Relaxed structures: amorphous Sc40Al34Hf26 oxide

A learned potential made each cell by melting and quenching, and DFT then relaxed it at 0 K.

A cell of the glass, with its volume free (Al13Hf10O62Sc15), relaxed in r2SCAN+rVV10:
100
Lattice="10.5456 0 0 0 10.5456 0 0 0 10.5456" pbc="T T T"
O 1.278 7.577 0.047
Sc 6.934 4.824 0.238
O 1.015 0.299 0.258
O 9.056 2.194 0.312
Al 3.2 4.43 0.257
Al 3.742 1.396 0.649
O 8.931 7.857 0.603
Al 7.735 9.096 0.608
Sc 5.035 7.273 0.696
O 8.831 4.904 0.896
O 5.443 0.851 0.966
O 1.258 4.712 1.03
O 6.604 3.14 1.403
O 3.439 6.072 1.427
O 6.679 6.382 1.41
Al 1.674 6.605 1.522
O 3.506 3.581 1.934
Al 1.151 0.513 1.958
O 2.885 0.82 2.094
Sc 8.749 6.429 2.072
O 4.85 8.844 2.108
O 7.391 9.714 2.311
Al 5.702 10.336 2.329
O 0.151 6.899 2.574
O 2.281 8.111 2.58
O 0.405 1.875 2.748
Sc 1.41 3.687 2.905
O 0.151 9.924 2.897
Al 4.004 4.975 2.989
Sc 6.505 2.872 3.368
Al 0.726 8.356 3.364
O 5.527 0.906 3.723
O 2.441 5.374 3.734
O 5.067 6.347 3.659
O 7.939 7.295 3.745
Hf 3.906 8.112 3.735
O 10.404 4.592 3.809
O 8.311 2.118 3.895
O 7.474 4.637 3.859
Sc 3.474 1.34 4.013
Al 7.54 8.955 3.953
O 4.806 3.779 4.237
Hf 9.883 0.836 4.265
Al 6.709 6.134 4.321
O 2.296 2.794 4.561
O 3.305 9.953 4.565
O 5.904 8.939 4.702
Hf 9.002 3.79 5.007
Sc 0.96 5.927 5
O 8.598 9.869 5.005
O 0.956 7.979 5.061
O 0.789 0.044 5.574
O 10.25 2.35 5.554
O 3.581 7.673 5.658
Hf 5.575 0.175 5.901
Hf 3.507 3.726 5.894
O 4.115 1.595 6.065
O 6.852 6.443 6.064
O 6.892 1.495 6.314
O 10.059 5.178 6.309
Hf 2.244 9.228 6.275
O 2.23 5.214 6.42
Sc 5.384 7.769 6.579
O 7.815 3.918 6.704
Sc 0.695 1.495 7.026
Sc 8.662 9.536 7.115
O 4.248 9.634 7.184
O 2.267 2.852 7.338
O 6.657 9.364 7.321
O 5.071 3.703 7.434
Al 6.664 2.743 7.521
Hf 8.392 5.773 7.464
O 9.425 0.737 7.71
O 9.018 7.666 7.7
O 4.51 6.44 7.795
O 1.974 0.133 7.913
Sc 1.06 4.476 7.9
O 1.877 7.959 7.912
Sc 3.589 1.612 8.32
Al 5.356 5.105 8.504
O 5.693 1.22 8.743
Al 3.022 6.814 8.652
O 0.266 2.651 8.915
O 6.969 5.769 8.862
O 9.959 5.385 8.958
O 10.44 9.377 9.138
Sc 5.279 9.738 9.052
O 7.152 3.243 9.194
O 2.409 5.259 9.236
Sc 10.072 7.47 9.544
Hf 9.941 0.824 9.649
Hf 1.968 9.337 9.594
O 3.738 8.089 9.722
O 3.556 0.128 9.905
O 3.342 2.704 10.077
O 4.882 5.025 10.198
O 8.082 10.536 10.196
O 6.275 8.629 10.341
Hf 7.034 1.787 10.498
Sc 10.175 3.921 10.489

A cell of the glass, with its volume free (Al13Hf10O62Sc15), relaxed in r2SCAN+rVV10:
100
Lattice="10.5812 0 0 0 10.5812 0 0 0 10.5812" pbc="T T T"
O 1.284 3.187 0.01
O 5.528 9.691 0.173
O 8.594 2.403 0.331
O 3.86 4.64 0.29
O 5.537 6.986 0.252
Sc 1.819 9.088 0.342
Sc 1.844 5.15 0.444
Al 1.647 1.737 0.905
Sc 8.121 4.332 0.897
O 2.817 6.791 1.236
O 8.194 10.248 1.23
O 5.927 1.197 1.266
O 8.501 6.422 1.377
O 0.367 8.083 1.396
O 6.227 4.373 1.501
Hf 4.747 2.921 1.627
Hf 4.689 6.089 1.722
Al 6.485 10.101 1.787
O 0.256 1.493 1.956
O 3.068 1.677 2.009
O 0.626 5.502 1.981
O 2.584 9.322 2.154
Sc 8.693 1.418 2.289
O 8.619 3.496 2.716
O 6.315 8.569 2.743
O 3.847 4.428 2.812
Hf 1.675 7.4 2.831
Al 3.103 0.168 2.973
Hf 7.864 7.194 3.063
O 7.233 0.341 3.501
O 5.698 2.584 3.487
Sc 10.281 4.718 3.534
O 6.1 6.119 3.465
O 3.747 7.151 3.54
Al 0.564 1.547 3.663
O 4.615 10.396 3.822
Hf 6.98 4.176 4.022
O 9.2 8.297 4.028
O 8.538 5.602 4.139
O 1.931 0.666 4.177
O 9.587 1.039 4.203
Al 5.831 1.049 4.272
O 0.582 3.1 4.496
O 0.744 6.225 4.493
Hf 5.197 8.335 4.54
O 1.448 8.543 4.52
Sc 4.028 5.335 4.587
Sc 8.487 10.099 5.038
Al 10.484 7.833 5.204
O 5.532 4.328 5.45
O 7.851 3.072 5.463
O 6.92 8.741 5.595
O 2.614 4.712 5.763
Sc 1.881 9.996 5.799
O 4.972 6.763 5.882
O 10.226 9.439 6.019
O 5.888 0.961 6.056
Sc 9.745 2.508 6.094
Sc 2.058 2.859 6.223
O 3.991 9.108 6.161
Al 1.216 5.751 6.282
O 3.167 1.066 6.418
O 8.633 0.821 6.737
O 10.322 6.836 6.713
Al 4.558 0.085 6.853
O 0.693 1.377 6.939
O 0.278 4.281 6.85
Al 5.789 5.284 6.923
O 7.387 5.972 7.032
O 2.297 7.053 7.096
Hf 7.118 2.189 7.296
Al 4.074 7.417 7.289
Sc 7.377 7.983 7.654
Sc 9.164 5.422 7.791
O 1.658 9.677 7.794
O 8.783 3.22 7.934
Hf 10.16 10.173 7.907
O 5.908 3.696 7.961
O 2.698 3.037 8.134
O 4.441 5.75 8.069
O 5.472 8.195 8.215
Sc 2.428 0.969 8.493
Al 1.603 7.824 8.536
O 8.349 9.548 8.548
O 4.329 0.246 8.578
O 6.719 1.215 9.014
Hf 4.196 3.955 8.998
O 8.63 7.022 8.979
O 10.107 0.951 9.371
O 0.223 8.645 9.419
O 3.121 8.243 9.494
Sc 10.052 2.953 9.574
O 1.087 6.31 9.556
Al 4.889 8.277 9.889
Sc 8.257 0.416 10.002
Al 5.307 0.77 10.037
O 9.507 4.869 10.018
O 4.45 2.318 10.203
O 2.033 0.427 10.405
Hf 9.906 6.969 10.482

A cell of the glass, with its volume free (Al13Hf10O62Sc15), relaxed in r2SCAN+rVV10:
100
Lattice="10.6159 0 0 0 10.6159 0 0 0 10.6159" pbc="T T T"
Al 8.269 7.888 0.081
O 9.45 9.208 0.091
O 7.17 0.479 0.173
O 3.127 4.077 0.321
O 5.087 6.873 0.275
Al 2.665 10.168 0.273
O 0.456 4.25 0.696
O 4.828 2.082 0.801
Al 4.6 8.282 1.234
Al 6.301 6.145 1.357
Sc 9.091 0.548 1.563
Sc 1.884 6.251 1.714
O 7.773 7.296 1.66
O 0.212 7.453 1.664
Hf 6.155 1.012 1.938
O 7.813 2.243 1.892
Hf 3.964 3.502 2.028
O 8.941 4.757 1.985
O 3.044 7.862 1.991
O 5.553 9.642 1.987
O 2.543 10.431 1.984
O 0.089 1.353 2.345
O 5.788 4.694 2.295
Sc 0.188 3.56 2.591
O 2.243 2.751 2.835
O 5.558 7.222 2.797
Al 1.747 1.065 2.899
O 3.277 5.216 2.908
Hf 9.407 6.567 2.883
O 7.713 10.515 2.898
Sc 7.621 3.839 3.25
O 5.165 2.189 3.35
O 0.59 5.6 3.385
Hf 6.749 8.863 3.627
Sc 2.762 9.031 3.633
O 8.831 8.292 3.819
O 9.379 3.12 4.068
Hf 4.767 5.87 4.061
O 8.036 5.739 4.152
O 2.167 0.25 4.393
O 4.621 9.332 4.47
O 0.962 8.625 4.756
O 6.127 4.335 4.86
O 3.244 7.079 4.93
Sc 5.001 2.738 5.228
Al 9.858 8.506 5.19
Sc 1.335 6.245 5.343
O 5.839 7.003 5.491
O 7.112 9.486 5.46
Al 10.093 3.066 5.642
O 0.817 4.293 5.748
O 3.691 4.456 5.796
O 0.879 1.849 5.863
O 10.003 6.898 5.873
Hf 7.321 5.673 6.064
Hf 1.237 10.416 6.116
O 6.235 1.551 6.187
Hf 4.507 8.407 6.215
Sc 7.938 0.411 6.309
O 9.802 9.904 6.262
O 3.603 1.705 6.527
O 8.91 4.516 6.559
Hf 2.175 3.181 6.729
O 9.148 2.091 6.865
O 2.634 9.094 6.896
Al 4.989 0.871 7.238
Al 4.244 5.227 7.344
O 5.968 5.026 7.545
O 1.463 6.147 7.508
O 5.217 9.773 7.519
O 7.91 6.764 7.697
Al 8.939 3.448 7.939
Hf 9.902 6.367 7.859
O 4.172 6.946 7.87
O 0.799 0.235 8.083
O 7.9 0.133 8.323
O 3.379 4.088 8.346
O 0.067 8.132 8.431
O 1.27 2.871 8.522
Sc 2.228 7.809 8.523
Sc 9.791 9.887 8.678
O 10.056 4.559 8.811
O 5.226 1.347 8.881
Sc 6.177 6.509 9.073
O 8 3.088 9.345
Al 0.859 1.413 9.357
Sc 5.906 10.006 9.466
Al 8.053 1.387 9.583
Sc 1.569 4.646 9.643
Sc 3.85 2.509 9.729
O 6.956 8.322 9.654
O 9.822 1.151 10.025
O 9.466 6.694 10.082
O 1.507 9.134 10.138
O 2.368 1.167 10.216
O 1.645 6.591 10.22
O 4.197 9.417 10.428
O 7.13 5.474 10.49
Sc 8.973 4.647 10.595
Al 0.27 7.907 10.555

A cell of the glass, with its volume free (Al12Hf10O62Sc16), relaxed in r2SCAN+rVV10:
100
Lattice="10.4697 0 0 0 10.4697 0 0 0 10.4697" pbc="T T T"
O 10.085 5.195 0.052
O 2.656 4.484 0.167
Sc 8.145 7.172 0.212
O 2.405 7.513 0.209
Sc 7.563 3.792 0.321
Al 8.17 0.397 0.446
O 2.425 10.455 0.58
Al 5.879 9.055 0.755
Al 4.034 0.657 0.915
O 7.571 1.957 0.99
O 7.672 9.154 1.043
Hf 0.778 3.786 1.064
Sc 0.663 7.154 1.13
Sc 0.571 0.354 1.204
O 5.33 4.011 1.209
O 7.305 5.651 1.339
Al 5.531 5.845 1.38
O 5.183 7.627 1.597
O 5.45 10.387 1.872
O 9.169 3.595 1.993
O 9.219 7.201 1.959
O 1.017 2.092 2.073
O 0.503 8.979 2.114
O 9.089 0.448 2.265
O 0.704 5.405 2.296
Al 8.357 2.085 2.645
O 3.797 1.577 2.703
Sc 8.978 5.427 2.836
Sc 8.901 8.932 2.935
Hf 4.827 3.403 3.017
O 5.036 5.671 3.125
Al 4.131 7.572 3.148
O 3.484 9.276 3.242
O 2.903 3.937 3.276
O 2.44 7.013 3.343
Al 4.578 0.126 3.358
O 6.611 2.285 3.354
Sc 1.989 2.123 3.903
Sc 1.574 8.88 3.925
Hf 1.684 5.285 4.154
O 7.622 7.802 4.245
O 8.909 2.122 4.4
O 7.761 5.003 4.414
O 1.206 0.355 4.482
O 0.816 3.494 4.711
O 10.185 5.838 4.66
O 5.006 7.644 4.716
O 10.027 8.777 4.731
O 5.362 0.251 4.871
O 5.305 3.87 4.91
Hf 6.071 5.823 4.999
O 7.825 10.363 5.11
Hf 6.908 1.691 5.258
Sc 9.814 0.347 5.353
Hf 6.342 8.982 5.493
Sc 9.579 3.792 5.603
O 3.039 1.969 5.7
Sc 9.003 7.116 5.674
O 2.347 8.679 5.82
O 2.701 5.56 5.925
Sc 4.047 3.474 6.461
Sc 2.226 0.219 6.56
O 6.821 7.247 6.602
O 8.333 2.382 6.741
O 8.598 5.115 6.876
O 0.316 0.834 7.028
O 5.772 2.281 6.967
O 5.657 5.082 7.026
Hf 2.151 7.149 7.052
O 10.461 7.034 7.209
O 5.995 9.748 7.316
O 0.357 3.826 7.563
O 8.79 9.124 7.569
Hf 7.178 3.755 7.747
O 3.417 0.279 8.089
O 1.421 8.921 8.229
O 3.777 7.272 8.308
Al 10.223 8.504 8.304
O 3.508 3.647 8.38
Hf 5.833 6.648 8.356
Al 7.31 9.468 8.411
Sc 9.945 1.902 8.539
Hf 9.825 5.414 8.531
Sc 5.195 0.985 8.662
Al 1.804 3.876 8.718
O 1.655 5.711 8.666
O 8.708 3.461 9.114
O 7.589 5.783 9.094
O 7.213 0.438 9.364
O 6.087 3.44 9.354
O 6.655 8.156 9.5
Sc 2.93 9.26 9.513
O 0.925 2.716 9.761
Al 3.03 6.143 9.813
O 9.884 7.591 9.761
O 9.782 0.452 10.078
Al 4.413 3.695 10.067
O 4.814 5.779 10.069
O 4.768 9.851 10.097
O 4.288 1.951 10.298

A cell of the glass, with its volume free (Al13Hf9O60Sc15), relaxed in r2SCAN+rVV10:
97
Lattice="10.4589 0 0 0 10.4589 0 0 0 10.4589" pbc="T T T"
O 10.077 8.512 0.015
O 8.039 0.578 0.081
O 4.801 7.004 0.08
O 4.292 4.342 0.247
O 0.112 4.063 0.721
Al 8.33 6.818 0.824
O 2.419 2.784 0.893
O 0.44 0.938 1.114
Hf 9.375 10.034 1.18
Al 0.671 7.622 1.308
O 2.346 8.239 1.336
O 3.294 0.339 1.385
O 6.893 5.982 1.571
O 7.983 8.39 1.708
Sc 6.807 3.784 1.79
O 9.766 6.468 1.845
Al 5.374 6.989 1.783
Al 2.018 1.47 2.056
Sc 3.43 4.292 2.175
O 5.321 8.65 2.382
O 6.449 1.561 2.641
Sc 10.457 4.64 2.607
O 4.133 6.212 2.743
O 0.056 8.708 2.655
Sc 3.4 9.318 2.749
O 5.257 3.756 2.968
O 8.424 3.782 2.967
O 8.747 0.114 3.052
Sc 6.606 10.076 3.126
O 0.546 2.747 3.226
O 1.864 5.28 3.173
O 3.176 2.468 3.31
O 1.881 0.369 3.475
Al 4.945 2.04 3.492
Sc 8.867 7.49 3.453
Sc 9.2 1.931 3.699
O 4.574 0.222 3.924
Al 2.914 6.466 4.089
O 2.362 8.22 4.191
O 9.613 5.738 4.35
Hf 0.656 9.657 4.459
Hf 1.744 2.454 4.878
Sc 7.915 4.595 4.91
O 7.407 7.092 5.018
O 9.605 8.343 5.133
O 6.935 10.079 5.141
O 0.061 1.13 5.212
O 8.319 2.638 5.359
O 5.177 2.025 5.497
O 4.12 6.784 5.456
Al 4.152 0.467 5.61
O 3.157 3.979 5.573
O 6.062 4.621 5.738
O 1.627 6.272 5.827
O 2.689 1.227 6.176
Al 4.736 3.609 6.224
Hf 10.085 6.478 6.224
Sc 5.918 6.609 6.213
Sc 7.057 1.343 6.277
O 1.331 9.312 6.268
O 0.779 3.513 6.374
Sc 2.746 7.921 6.503
Hf 8.104 8.964 6.467
O 8.72 5.087 6.729
O 4.083 9.537 6.694
O 8.596 0.293 7.041
Sc 9.72 2.229 7.109
Hf 2.183 4.748 7.235
O 6.428 8.315 7.442
O 9.447 7.891 7.641
Sc 1.786 0.137 7.789
O 5.992 0.621 7.946
O 7.618 2.672 7.855
O 4.204 3.813 7.964
Al 5.273 9.497 7.995
O 0.552 5.944 8.051
O 6.448 5.719 8.173
O 3.405 6.483 8.161
O 0.264 1.15 8.413
Hf 8.093 4.588 8.63
O 1.701 8.626 8.607
O 9.871 3.611 8.825
Al 0.192 7.641 8.978
O 1.938 4 9.143
O 2.718 1.367 9.219
Hf 4.824 5.521 9.21
Hf 6.842 1.704 9.487
O 4.3 9.45 9.457
Al 0.391 5.028 9.711
Al 3.426 3.009 9.803
O 8.94 6.039 9.805
Sc 2.982 7.834 9.985
Sc 0.691 2.351 10.065
Al 3.87 0.489 10.249
O 4.981 1.854 10.204
O 7.123 3.612 10.219
O 1.175 6.577 10.316
